Relaxed surfaces of Ta10GeGa5C2 (Pmma)

Miller indices refer to the conventional cell with roughly a = 5.3 Å, b = 13.3 Å, c = 7.7 Å. A slab's termination, or an adsorbate's site, needn't be the most stable one. Unless it was free, the lattice is the bulk crystal's, which may come from another functional.

A (011) slab (8 C, 20 Ga, 4 Ge and 40 Ta atoms), relaxed in r2SCAN:
72
Lattice="5.3455 0 0 0 15.3127 0 0 0 26.9262" pbc="T T F"
Ga 4.009 1.548 7.364
Ga 1.336 6.129 7.357
Ga 4.009 9.203 7.372
Ge 1.336 13.77 7.399
Ta 2.676 3.831 7.937
Ta 5.342 3.831 7.937
Ta 2.675 11.508 7.949
Ta 5.343 11.508 7.949
Ta 1.336 0.887 8.617
Ta 4.009 6.735 8.629
Ta 1.336 8.586 8.633
Ta 4.009 14.398 8.629
Ta 4.009 1.78 10.147
Ga 1.336 3.12 10.124
Ga 4.009 4.531 10.139
Ta 1.336 5.869 10.145
C 0.001 7.655 10.133
C 2.672 7.655 10.133
Ga 1.336 10.78 10.143
Ga 4.009 12.187 10.145
C 0 15.31 10.139
C 2.672 15.31 10.139
Ta 4.009 9.437 10.151
Ta 1.336 13.526 10.157
Ta 1.336 0.896 11.696
Ta 4.009 6.756 11.694
Ta 1.336 8.551 11.702
Ta 4.009 14.414 11.705
Ta 0 3.809 12.353
Ta 2.673 3.809 12.353
Ta 0 11.491 12.357
Ta 2.673 11.491 12.357
Ge 4.009 1.55 12.833
Ga 1.336 6.091 12.837
Ga 4.009 9.214 12.842
Ga 1.336 13.757 12.856
Ge 1.336 2.28 14.093
Ga 4.009 5.385 14.07
Ga 1.336 9.928 14.084
Ga 4.009 13.051 14.089
Ta 0 0.02 14.573
Ta 2.673 0.02 14.573
Ta 0 7.651 14.569
Ta 2.673 7.651 14.569
Ta 4.009 2.933 15.23
Ta 1.336 4.728 15.221
Ta 4.009 10.591 15.224
Ta 1.336 12.386 15.232
Ga 4.009 0.709 16.802
Ta 1.336 2.049 16.779
C 0 3.832 16.787
C 2.673 3.832 16.787
Ta 4.009 5.616 16.769
Ga 1.336 6.955 16.781
Ga 4.009 8.362 16.783
Ta 1.336 9.705 16.776
C 2.674 11.487 16.793
C 5.345 11.487 16.793
Ta 4.009 13.273 16.781
Ga 1.336 14.611 16.788
Ta 4.009 2.942 18.309
Ta 1.336 4.744 18.298
Ta 4.009 10.556 18.293
Ta 1.336 12.407 18.297
Ta 0.002 7.633 18.977
Ta 2.67 7.633 18.977
Ta 0.004 15.311 18.989
Ta 2.669 15.311 18.989
Ge 4.009 5.372 19.527
Ga 1.336 2.282 19.563
Ga 1.336 9.939 19.554
Ga 4.009 13.013 19.569

A (010) slab (4 C, 10 Ga, 2 Ge and 20 Ta atoms), relaxed in r2SCAN with the first 12 atoms held:
36
Lattice="5.3455 0 0 0 7.6574 0 0 0 26.929" pbc="T T F"
Ta 4.009 0.901 11.702
Ta 1.336 6.756 11.702
Ta 0 3.829 12.346
Ta 2.673 3.829 12.346
Ga 1.336 1.556 12.85
Ga 4.009 6.101 12.85
Ga 4.009 2.274 14.081
Ga 1.336 5.383 14.081
Ta 0 0 14.568
Ta 2.673 0 14.568
Ta 1.336 2.932 15.226
Ta 4.009 4.725 15.226
Ga 1.336 1.536 7.363
Ga 4.009 6.121 7.363
Ta 0 3.829 7.978
Ta 2.673 3.829 7.978
Ta 4.009 0.937 8.645
Ta 1.336 6.72 8.645
C 0 0 10.141
C 2.673 0 10.141
Ge 4.009 3.118 10.149
Ge 1.336 4.54 10.149
Ta 1.336 1.763 10.15
Ta 4.009 5.895 10.15
Ga 1.336 0.708 16.783
Ta 4.009 2.038 16.779
C 0 3.829 16.788
C 2.673 3.829 16.788
Ta 1.336 5.619 16.779
Ga 4.009 6.949 16.783
Ta 1.336 2.911 18.288
Ta 4.009 4.746 18.288
Ta 0 0 18.981
Ta 2.673 0 18.981
Ga 4.009 2.298 19.562
Ga 1.336 5.36 19.562

A (001) slab (8 C, 20 Ga, 4 Ge and 40 Ta atoms), relaxed in r2SCAN with the first 30 atoms held:
72
Lattice="5.3455 0 0 0 13.2606 0 0 0 29.9591" pbc="T T F"
Ta 1.336 5.076 12.16
Ta 1.336 8.184 12.16
Ge 4.009 0 12.331
Ta 0 2.196 13.057
Ta 2.673 2.196 13.057
C 0 6.63 13.057
C 2.673 6.63 13.057
Ta 0 11.065 13.057
Ta 2.673 11.065 13.057
Ge 1.336 0 13.782
Ta 4.009 5.076 13.953
Ta 4.009 8.184 13.953
Ga 1.336 3.931 14.611
Ga 1.336 9.329 14.611
Ta 1.336 6.63 14.852
Ta 4.009 0 15.107
Ga 4.009 2.7 15.329
Ga 4.009 10.561 15.329
Ta 1.336 1.552 15.984
Ta 1.336 11.709 15.984
Ga 4.009 6.63 16.171
C 0 0 16.885
C 2.673 0 16.885
Ta 0 4.418 16.885
Ta 2.673 4.418 16.885
Ta 0 8.843 16.885
Ta 2.673 8.843 16.885
Ga 1.336 6.63 17.6
Ta 4.009 1.552 17.787
Ta 4.009 11.709 17.787
Ga 4.009 2.599 7.532
Ga 4.009 10.661 7.532
Ta 4.009 0 7.717
Ta 1.336 1.586 8.417
Ta 1.336 11.674 8.417
Ga 4.009 6.63 8.462
Ta 2.692 4.321 9.183
Ta 5.326 4.321 9.183
Ta 2.692 8.939 9.183
Ta 5.326 8.939 9.183
C 0.023 0 9.279
C 2.65 0 9.279
Ga 1.336 6.63 9.695
Ta 4.009 1.561 10.195
Ta 4.009 11.699 10.195
Ga 1.336 2.712 10.805
Ga 1.336 10.549 10.805
Ta 1.336 0 11.032
Ta 4.009 6.63 11.296
Ga 4.009 3.96 11.499
Ga 4.009 9.3 11.499
Ga 1.336 2.665 18.449
Ga 1.336 10.596 18.449
Ta 1.336 0 18.636
Ta 4.009 6.63 18.9
Ga 4.009 3.926 19.143
Ga 4.009 9.335 19.143
Ta 1.336 5.063 19.744
Ta 1.336 8.198 19.744
Ge 4.009 0 20.28
C 2.696 6.63 20.659
C 5.322 6.63 20.659
Ta 0.007 2.279 20.752
Ta 2.666 2.279 20.752
Ta 0.007 10.982 20.752
Ta 2.666 10.982 20.752
Ge 1.336 0 21.409
Ta 4.009 5.038 21.526
Ta 4.009 8.222 21.526
Ta 1.336 6.63 22.22
Ga 1.336 4.025 22.378
Ga 1.336 9.236 22.378

A (101) slab (12 C, 30 Ga, 6 Ge and 60 Ta atoms), relaxed in r2SCAN with the first 36 atoms held:
108
Lattice="9.3387 0 0 0 13.2606 0 0 0 27.2255" pbc="T T F"
Ga 2.881 6.63 11.833
Ta 7.699 5.076 11.937
Ta 7.699 8.184 11.937
Ga 3.571 2.7 12.315
Ga 3.571 10.561 12.315
Ta 3.753 0 12.442
C 1.53 0 12.52
Ta 6.199 2.196 12.52
Ta 1.53 4.418 12.52
C 6.199 6.63 12.52
Ta 1.53 8.843 12.52
Ta 6.199 11.065 12.52
Ta 8.646 0 12.598
Ga 8.828 2.7 12.725
Ga 8.828 10.561 12.725
Ta 4.699 5.076 13.103
Ta 4.699 8.184 13.103
Ga 0.179 6.63 13.207
Ge 6.029 0 14.031
Ta 1.504 1.552 14.132
Ta 1.504 11.709 14.132
Ga 6.709 3.931 14.506
Ga 6.709 9.329 14.506
Ta 6.906 6.63 14.643
C 0 0 14.712
Ta 4.669 2.196 14.712
Ta 0 4.418 14.712
C 4.669 6.63 14.712
Ta 0 8.843 14.712
Ta 4.669 11.065 14.712
Ta 2.432 6.63 14.78
Ga 2.63 3.931 14.917
Ga 2.63 9.329 14.917
Ta 7.835 1.552 15.292
Ta 7.835 11.709 15.292
Ge 3.31 0 15.392
Ga 6.06 6.63 7.388
Ga 6.609 2.672 7.819
Ga 6.609 10.589 7.819
C 9.095 6.63 7.942
Ta 1.184 5.064 7.953
Ta 1.184 8.196 7.953
C 4.631 0 8.113
Ta 9.275 2.329 8.086
Ga 2.599 2.705 8.079
Ta 4.722 4.519 8.123
Ta 4.722 8.741 8.123
Ga 2.599 10.555 8.079
Ta 9.275 10.932 8.086
Ta 2.569 0 8.361
Ta 6.642 0 8.359
Ga 3.211 6.63 8.663
Ta 7.748 5.048 8.835
Ta 7.748 8.213 8.835
Ge 9.26 0 9.287
Ta 4.548 1.602 9.728
Ta 4.548 11.659 9.728
Ga 0.388 3.901 10.213
Ta 3.061 4.414 10.25
Ta 3.061 8.847 10.25
Ga 0.388 9.359 10.213
C 3.087 0 10.349
Ta 7.767 2.113 10.296
Ta 0.641 6.63 10.298
C 7.757 6.63 10.333
Ta 7.767 11.147 10.296
Ta 5.455 6.63 10.394
Ga 5.709 3.924 10.535
Ga 5.709 9.337 10.535
Ta 1.51 1.536 10.946
Ta 1.51 11.725 10.946
Ge 6.314 0 11.055
Ga 9.216 6.63 16.175
Ta 4.67 5.074 16.274
Ta 4.67 8.187 16.274
Ga 0.515 2.689 16.636
Ga 0.515 10.571 16.636
Ta 0.762 0 16.797
Ta 5.578 0 16.905
C 7.784 0 16.903
C 3.119 6.63 16.853
Ta 3.155 2.176 16.993
Ga 5.829 2.73 17.019
Ta 7.821 4.461 16.963
Ta 7.821 8.799 16.963
Ga 5.829 10.53 17.019
Ta 3.155 11.085 16.993
Ta 1.647 5.023 17.502
Ta 1.647 8.237 17.502
Ga 6.375 6.63 17.76
Ta 7.791 1.537 18.432
Ta 7.791 11.723 18.432
Ge 2.82 0 18.804
Ta 3.73 6.63 18.807
Ta 8.905 6.63 18.939
C 1.574 6.63 19.042
Ta 1.384 2.302 19.05
Ta 6.176 4.372 19.109
Ta 6.176 8.889 19.109
Ta 1.384 10.958 19.05
Ta 4.944 1.55 19.231
Ga 3.566 3.934 19.166
Ga 3.566 9.327 19.166
Ta 4.944 11.711 19.231
C 6.374 0 19.26
Ga 8.787 4.001 19.553
Ga 8.787 9.26 19.553
Ge 0.33 0 19.723

A (021) slab (12 C, 30 Ga, 6 Ge and 60 Ta atoms), relaxed in r2SCAN with the first 56 atoms held:
108
Lattice="5.3455 0 0 0 20.258 0 0 0 31.5011" pbc="T T F"
C 0 14.469 11.995
C 2.673 14.469 11.995
Ga 1.336 0.854 12.547
Ga 1.336 4.88 12.462
Ta 1.336 12.772 12.578
Ta 1.336 7.574 12.739
Ta 0 18.801 12.841
Ta 2.673 18.801 12.841
Ga 4.009 11.526 13.017
Ta 1.336 15.813 13.159
Ta 4.009 5.877 13.326
Ga 1.336 10.177 13.478
Ta 0 2.892 13.668
Ta 2.673 2.892 13.668
Ta 4.009 14.135 13.758
Ga 4.009 0.591 13.948
Ta 4.009 8.93 13.913
Ge 4.009 16.815 14.026
C 0 7.235 14.501
C 2.673 7.235 14.501
Ge 1.336 17.912 14.976
Ta 1.336 5.539 15.089
Ga 1.336 13.878 15.054
Ta 1.336 0.334 15.244
Ta 0 11.577 15.335
Ta 2.673 11.577 15.335
Ga 4.009 4.293 15.524
Ta 1.336 8.592 15.676
Ta 4.009 18.914 15.844
Ga 1.336 2.944 15.985
Ta 0 15.926 16.161
Ta 2.673 15.926 16.161
Ta 4.009 6.895 16.263
Ta 4.009 1.697 16.424
Ga 4.009 9.589 16.54
Ga 4.009 13.615 16.455
C 0 0 17.007
C 2.673 0 17.007
Ga 1.336 10.669 17.475
Ga 1.336 6.643 17.559
Ta 1.336 18.561 17.59
Ta 1.336 13.363 17.752
Ta 0 4.332 17.853
Ta 2.673 4.332 17.853
Ga 4.009 17.314 18.03
Ta 1.336 1.344 18.171
Ta 4.009 11.666 18.338
Ga 1.336 15.965 18.491
Ta 0 8.681 18.68
Ta 2.673 8.681 18.68
Ta 4.009 19.924 18.77
Ta 4.009 14.719 18.925
Ge 4.009 2.346 19.039
Ga 4.009 6.38 18.96
C 0 13.023 19.513
C 2.673 13.023 19.513
Ga 1.336 19.352 7.355
Ta 1.336 1.656 7.996
Ga 1.336 4.262 8.309
Ta 4.009 0.004 8.404
Ta 2.677 17.35 8.677
Ta 5.341 17.35 8.677
Ga 4.009 15.01 8.867
Ta 4.009 3.111 8.983
C 2.694 1.396 9.544
C 5.324 1.396 9.544
Ge 1.336 12.198 9.883
Ga 1.336 8.096 9.98
Ta 1.336 19.956 10.144
Ta 0.021 5.686 10.247
Ta 2.652 5.686 10.247
Ta 1.336 14.823 10.264
Ga 4.009 18.723 10.531
Ta 1.336 2.77 10.72
Ta 4.009 13.112 10.856
Ga 1.336 17.386 10.978
Ta 0.02 10.241 11.118
Ta 2.653 10.241 11.118
Ga 4.009 7.869 11.187
Ta 4.009 1.08 11.273
Ta 4.009 16.149 11.416
Ga 4.009 3.792 11.539
Ge 1.336 3.452 19.975
Ta 1.336 11.348 20.089
Ta 1.336 6.156 20.237
Ga 1.336 19.627 20.343
Ta 2.694 17.265 20.382
Ta 5.324 17.265 20.382
Ga 4.009 10.102 20.525
Ta 1.336 14.394 20.646
Ta 4.009 4.462 20.786
Ga 1.336 8.776 20.974
Ta 2.692 1.562 21.236
Ta 5.326 1.562 21.236
Ta 4.009 12.63 21.24
Ta 4.009 7.54 21.373
Ga 4.009 19.414 21.531
Ga 4.009 15.293 21.667
C 0.019 5.842 21.966
C 2.654 5.842 21.966
Ta 1.336 4.136 22.515
Ga 1.336 12.48 22.631
Ta 0.005 10.121 22.837
Ta 2.667 10.121 22.837
Ta 1.336 7.232 23.097
Ga 4.009 2.963 23.183
Ta 4.009 5.579 23.51
Ge 4.009 8.138 24.117

A (012) slab (12 C, 30 Ga, 6 Ge and 60 Ta atoms), relaxed in r2SCAN with the first 50 atoms held:
108
Lattice="5.3455 0 0 0 27.6045 0 0 0 28.5823" pbc="T T F"
Ga 1.336 3.146 11.935
Ta 4.009 14.481 11.967
Ta 1.336 21.417 12.078
Ta 0 24.433 12.141
Ta 2.673 24.433 12.141
Ge 1.336 26.744 12.228
Ga 1.336 15.766 12.278
Ga 4.009 17.148 12.626
Ga 4.009 6.172 12.685
Ta 0 8.496 12.757
Ta 2.673 8.496 12.757
Ta 4.009 11.499 12.828
Ta 1.336 18.43 12.941
Ga 4.009 2.162 12.966
Ta 1.336 13.233 13.24
C 0 20.172 13.371
C 2.673 20.172 13.371
Ta 4.009 27.111 13.502
Ga 1.336 10.578 13.775
Ta 4.009 21.914 13.801
Ta 1.336 1.241 13.914
Ta 0 4.244 13.985
Ta 2.673 4.244 13.985
Ga 1.336 6.568 14.057
Ga 1.336 23.197 14.116
Ge 4.009 13.601 14.513
Ga 4.009 24.579 14.464
Ta 0 15.912 14.601
Ta 2.673 15.912 14.601
Ta 4.009 18.928 14.663
Ga 4.009 9.594 14.807
Ta 1.336 25.863 14.775
Ta 1.336 20.67 15.096
C 0 0 15.21
C 2.673 0 15.21
Ta 4.009 6.934 15.325
Ta 4.009 1.741 15.646
Ga 1.336 18.011 15.613
Ta 1.336 8.677 15.757
Ta 0 11.692 15.819
Ta 2.673 11.692 15.819
Ge 1.336 14.003 15.907
Ga 1.336 3.026 15.956
Ga 4.009 4.408 16.304
Ga 4.009 21.036 16.363
Ta 0 23.36 16.436
Ta 2.673 23.36 16.436
Ta 4.009 26.364 16.507
Ta 1.336 5.69 16.619
Ga 4.009 17.027 16.645
Ga 4.009 7.474 7.379
Ta 4.009 4.955 8.227
Ta 1.336 6.648 8.482
Ta 2.673 9.607 8.5
Ta 5.345 9.607 8.5
Ge 1.336 11.936 8.495
Ga 4.009 2.383 8.818
Ga 4.009 14.914 9.202
Ta 1.336 3.589 9.345
C 0.023 5.355 9.738
C 2.65 5.355 9.738
Ta 4.009 12.236 9.84
Ta 4.009 7.102 10.189
Ta 1.336 13.993 10.262
Ta 0 16.976 10.318
Ta 2.672 16.976 10.318
Ga 1.336 19.343 10.288
Ga 1.336 8.373 10.454
Ga 4.009 9.748 10.794
Ge 4.009 26.364 10.83
Ta 2.683 1.107 10.862
Ta 5.336 1.107 10.862
Ta 4.009 4.098 11.041
Ta 1.336 11.021 11.104
Ga 4.009 22.31 11.084
Ta 1.336 5.826 11.432
C 2.673 12.752 11.521
C 5.345 12.752 11.521
Ta 4.009 19.648 11.701
Ta 1.336 0.519 16.879
C 0 7.416 17.06
C 2.673 7.416 17.06
Ta 4.009 14.343 17.155
Ta 4.009 9.141 17.478
Ta 1.336 16.064 17.546
Ga 1.336 25.451 17.508
Ta 0.025 19.031 17.738
Ta 2.648 19.031 17.738
Ga 1.336 10.417 17.785
Ga 1.336 21.419 17.808
Ga 4.009 11.785 18.126
Ge 4.009 0.831 18.255
Ta 0.001 3.166 18.255
Ta 2.672 3.166 18.255
Ta 4.009 6.15 18.295
Ta 1.336 13.056 18.397
Ta 1.336 7.941 18.738
C 2.696 14.808 18.847
C 5.322 14.808 18.847
Ta 4.009 16.572 19.239
Ga 1.336 5.256 19.374
Ga 1.336 17.778 19.798
Ga 4.009 8.213 20.113
Ta 0 10.582 20.089
Ta 2.673 10.582 20.089
Ta 4.009 13.521 20.098
Ta 1.336 15.204 20.356
Ga 1.336 12.705 21.22

A (031) slab (12 C, 30 Ga, 6 Ge and 60 Ta atoms), relaxed in r2SCAN:
108
Lattice="5.3455 0 0 0 26.5248 0 0 0 26.1457" pbc="T T F"
Ga 1.336 2.592 7.546
Ga 1.336 23.923 7.539
Ge 1.336 10.681 7.606
Ga 1.336 15.869 7.564
Ta 1.336 13.262 7.747
Ta 1.336 26.52 7.733
Ta 4.009 1.581 8.429
Ta 4.009 11.673 8.447
Ta 4.009 14.834 8.449
Ta 4.009 24.928 8.428
Ga 1.336 6.633 8.503
Ga 1.336 19.879 8.509
Ta 0.017 4.314 9.194
Ta 2.655 4.314 9.194
Ta 0.015 8.95 9.188
Ta 2.658 8.95 9.188
Ta 0.016 17.569 9.225
Ta 2.657 17.569 9.225
Ta 0.017 22.203 9.191
Ta 2.656 22.203 9.191
C 2.692 13.261 9.308
C 5.326 13.261 9.308
C 2.693 26.518 9.294
C 5.325 26.518 9.294
Ga 4.009 19.889 9.64
Ga 4.009 6.635 9.651
Ta 1.336 1.563 10.216
Ta 1.336 11.699 10.224
Ta 1.336 14.838 10.23
Ta 1.336 24.949 10.212
Ga 4.009 2.693 10.814
Ga 4.009 10.551 10.827
Ge 4.009 15.948 10.817
Ga 4.009 23.822 10.815
Ta 4.009 26.518 11.044
Ta 4.009 13.256 11.06
Ta 1.336 6.636 11.344
Ta 1.336 19.881 11.343
Ga 1.336 3.973 11.516
Ga 1.336 9.291 11.514
Ge 1.336 17.257 11.534
Ga 1.336 22.544 11.509
Ta 4.009 5.084 12.133
Ta 4.009 8.165 12.139
Ta 4.009 18.363 12.128
Ta 4.009 21.432 12.12
Ga 1.336 13.264 12.393
Ga 1.336 26.515 12.372
Ta 0.001 2.22 13.071
Ta 2.672 2.22 13.071
C 0 6.631 13.073
C 2.673 6.631 13.073
Ta 2.673 11.041 13.075
Ta 5.345 11.041 13.075
Ta 0 15.5 13.063
Ta 2.672 15.5 13.063
C 0 19.893 13.073
C 2.673 19.893 13.073
Ta 0 24.286 13.083
Ta 2.673 24.286 13.083
Ga 4.009 13.271 13.773
Ga 4.009 26.522 13.753
Ta 1.336 5.096 14.007
Ta 1.336 8.177 14.012
Ta 1.336 18.354 14.026
Ta 1.336 21.423 14.018
Ga 4.009 3.971 14.632
Ga 4.009 9.288 14.63
Ga 4.009 17.242 14.637
Ge 4.009 22.528 14.612
Ta 4.009 6.625 14.801
Ta 4.009 19.905 14.803
Ta 1.336 0.005 15.085
Ta 1.336 13.268 15.101
Ga 1.336 2.711 15.318
Ga 1.336 10.568 15.332
Ga 1.336 15.964 15.331
Ge 1.336 23.838 15.329
Ta 4.009 1.562 15.922
Ta 4.009 11.698 15.929
Ta 4.009 14.837 15.934
Ta 4.009 24.948 15.916
Ga 1.336 6.626 16.495
Ga 1.336 19.897 16.506
C 0.019 0 16.837
C 2.654 0 16.837
C 0.021 13.268 16.851
C 2.652 13.268 16.851
Ta 2.689 22.217 16.921
Ta 5.329 22.217 16.921
Ta 2.687 4.312 16.958
Ta 5.331 4.312 16.958
Ta 2.69 8.947 16.952
Ta 5.328 8.947 16.952
Ta 2.69 17.583 16.955
Ta 5.328 17.583 16.955
Ga 4.009 6.629 17.642
Ga 4.009 19.907 17.637
Ta 1.336 1.588 17.699
Ta 1.336 11.68 17.717
Ta 1.336 14.858 17.718
Ta 1.336 24.952 17.696
Ta 4.009 0 18.399
Ta 4.009 13.266 18.413
Ge 4.009 2.58 18.539
Ga 4.009 10.669 18.6
Ga 4.009 15.863 18.607
Ga 4.009 23.917 18.582
